Relaxed structures from a DFT study of NH3 adsorbed on bare Rh(111)

They can include metastable forms and reference structures, such as a clean host or a free molecule. Learned potentials proposed many of the starting structures, and made any amorphous part.

A slab (H3NRh64), relaxed in rev-vdW-DF2 with the first 32 atoms held:
68
Lattice="10.7806 0 0 -5.3903 9.3363 0 0 0 23.1426" pbc="T T F"
Rh 0 1.556 5.031
Rh 2.696 1.556 5.031
Rh 5.39 1.556 5.031
Rh 8.086 1.556 5.031
Rh -1.347 3.89 5.031
Rh 1.347 3.89 5.031
Rh 4.043 3.89 5.031
Rh 6.737 3.89 5.031
Rh -2.696 6.224 5.031
Rh 0 6.224 5.031
Rh 2.696 6.224 5.031
Rh 5.39 6.224 5.031
Rh -4.043 8.559 5.031
Rh -1.347 8.559 5.031
Rh 1.347 8.559 5.031
Rh 4.043 8.559 5.031
Rh 1.347 0.778 7.232
Rh 4.043 0.778 7.232
Rh 6.737 0.778 7.232
Rh 9.433 0.778 7.232
Rh 0 3.112 7.232
Rh 2.696 3.112 7.232
Rh 5.39 3.112 7.232
Rh 8.086 3.112 7.232
Rh -1.347 5.447 7.232
Rh 1.347 5.447 7.232
Rh 4.043 5.447 7.232
Rh 6.738 5.447 7.232
Rh -2.696 7.78 7.232
Rh 0 7.78 7.232
Rh 2.696 7.78 7.232
Rh 5.39 7.78 7.232
Rh 2.691 0 9.395
Rh 5.385 -0.001 9.395
Rh 8.079 0.001 9.395
Rh 10.775 0.003 9.398
Rh -1.351 2.34 9.395
Rh 1.34 2.34 9.395
Rh 4.037 2.337 9.397
Rh 6.732 2.337 9.397
Rh -2.697 4.673 9.394
Rh -0.005 4.682 9.417
Rh 2.686 4.673 9.394
Rh 5.384 4.671 9.397
Rh -4.045 7.005 9.395
Rh -1.345 7.001 9.418
Rh 1.333 7 9.417
Rh 4.034 7.006 9.396
Rh -0.009 1.56 11.564
Rh 2.686 1.56 11.562
Rh 5.383 1.562 11.563
Rh 8.078 1.56 11.564
Rh -1.365 3.883 11.556
Rh 1.351 3.879 11.558
Rh 4.036 3.894 11.564
Rh 6.729 3.894 11.563
Rh -2.723 6.227 11.559
Rh 2.706 6.227 11.558
Rh 5.382 6.23 11.562
Rh -4.054 8.565 11.564
Rh -1.364 8.581 11.559
Rh 1.345 8.577 11.556
Rh 4.035 8.564 11.564
Rh -0.006 6.228 11.67
N -0.021 6.236 13.808
H -0.031 5.273 14.159
H -0.853 6.726 14.15
H 0.816 6.712 14.159

A slab (H3NRh64), relaxed in vdW-DF2 with the first 32 atoms held:
68
Lattice="11.1738 0 0 -5.5869 9.6768 0 0 0 23.9867" pbc="T T F"
Rh 0 1.612 5.214
Rh 2.794 1.612 5.214
Rh 5.587 1.612 5.214
Rh 8.381 1.612 5.214
Rh -1.396 4.032 5.214
Rh 1.396 4.032 5.214
Rh 4.19 4.032 5.214
Rh 6.983 4.032 5.214
Rh -2.794 6.451 5.214
Rh 0 6.451 5.214
Rh 2.794 6.451 5.214
Rh 5.587 6.451 5.214
Rh -4.19 8.871 5.214
Rh -1.396 8.871 5.214
Rh 1.396 8.871 5.214
Rh 4.19 8.871 5.214
Rh 1.396 0.806 7.495
Rh 4.19 0.806 7.495
Rh 6.983 0.806 7.495
Rh 9.777 0.806 7.495
Rh 0 3.226 7.495
Rh 2.794 3.226 7.495
Rh 5.587 3.226 7.495
Rh 8.381 3.226 7.495
Rh -1.396 5.645 7.495
Rh 1.396 5.645 7.495
Rh 4.19 5.645 7.495
Rh 6.983 5.645 7.495
Rh -2.794 8.064 7.495
Rh 0 8.064 7.495
Rh 2.794 8.064 7.495
Rh 5.587 8.064 7.495
Rh 2.79 -0.001 9.732
Rh 8.373 -0.001 9.733
Rh 11.169 0.003 9.735
Rh -1.4 2.425 9.732
Rh 1.388 2.426 9.733
Rh 4.185 2.422 9.735
Rh 6.978 2.422 9.735
Rh -2.795 4.844 9.732
Rh 2.784 4.843 9.732
Rh 5.581 4.842 9.735
Rh -4.19 7.261 9.733
Rh 4.181 7.262 9.733
Rh -0.005 9.675 9.732
Rh -0.005 4.855 9.761
Rh -1.391 7.255 9.762
Rh 1.38 7.254 9.761
Rh -0.008 1.615 11.983
Rh 2.785 1.617 11.982
Rh 5.579 1.619 11.984
Rh 8.372 1.617 11.985
Rh -1.416 4.02 11.974
Rh 1.401 4.018 11.978
Rh 4.184 4.036 11.984
Rh 6.974 4.035 11.983
Rh -2.825 6.454 11.979
Rh 2.809 6.454 11.976
Rh 5.579 6.457 11.982
Rh -4.201 8.877 11.984
Rh -1.416 8.897 11.977
Rh 1.397 8.892 11.975
Rh 4.184 8.876 11.984
Rh -0.007 6.455 12.117
N -0.016 6.46 14.342
H -0.362 5.569 14.695
H 0.927 6.607 14.698
H -0.616 7.204 14.692

A slab (H3NRh64), relaxed in RPBE with the first 32 atoms held:
68
Lattice="10.8985 0 0 -5.4492 9.4384 0 0 0 23.3956" pbc="T T F"
Rh 0 1.573 5.086
Rh 2.725 1.573 5.086
Rh 5.449 1.573 5.086
Rh 8.174 1.573 5.086
Rh -1.362 3.933 5.086
Rh 1.362 3.933 5.086
Rh 4.087 3.933 5.086
Rh 6.811 3.933 5.086
Rh -2.725 6.292 5.086
Rh 0 6.292 5.086
Rh 2.725 6.292 5.086
Rh 5.449 6.292 5.086
Rh -4.087 8.652 5.086
Rh -1.362 8.652 5.086
Rh 1.362 8.652 5.086
Rh 4.087 8.652 5.086
Rh 1.362 0.786 7.311
Rh 4.087 0.786 7.311
Rh 6.811 0.786 7.311
Rh 9.536 0.786 7.311
Rh 0 3.146 7.311
Rh 2.725 3.146 7.311
Rh 5.449 3.146 7.311
Rh 8.174 3.146 7.311
Rh -1.362 5.506 7.311
Rh 1.362 5.506 7.311
Rh 4.087 5.506 7.311
Rh 6.811 5.506 7.311
Rh -2.725 7.865 7.311
Rh 0 7.865 7.311
Rh 2.725 7.865 7.311
Rh 5.449 7.865 7.311
Rh 2.721 0 9.494
Rh 5.444 -0.001 9.493
Rh 8.166 0 9.495
Rh 10.893 0.003 9.496
Rh -1.367 2.366 9.494
Rh 1.354 2.366 9.495
Rh 4.081 2.363 9.496
Rh 6.805 2.363 9.496
Rh -2.727 4.724 9.493
Rh -0.006 4.735 9.52
Rh 2.715 4.724 9.493
Rh 5.443 4.722 9.496
Rh -4.088 7.082 9.495
Rh -1.359 7.077 9.52
Rh 1.346 7.076 9.52
Rh 4.077 7.083 9.495
Rh -0.009 1.576 11.685
Rh 2.714 1.578 11.684
Rh 5.441 1.58 11.685
Rh 8.165 1.577 11.687
Rh -1.382 3.924 11.675
Rh 1.366 3.921 11.68
Rh 4.08 3.937 11.686
Rh 6.801 3.936 11.685
Rh -2.754 6.295 11.68
Rh 2.737 6.295 11.678
Rh 5.44 6.298 11.684
Rh -4.099 8.659 11.686
Rh -1.38 8.677 11.679
Rh 1.36 8.672 11.677
Rh 4.08 8.658 11.686
Rh -0.007 6.296 11.821
N -0.021 6.304 14.007
H -0.272 5.38 14.361
H 0.903 6.553 14.364
H -0.7 6.984 14.355
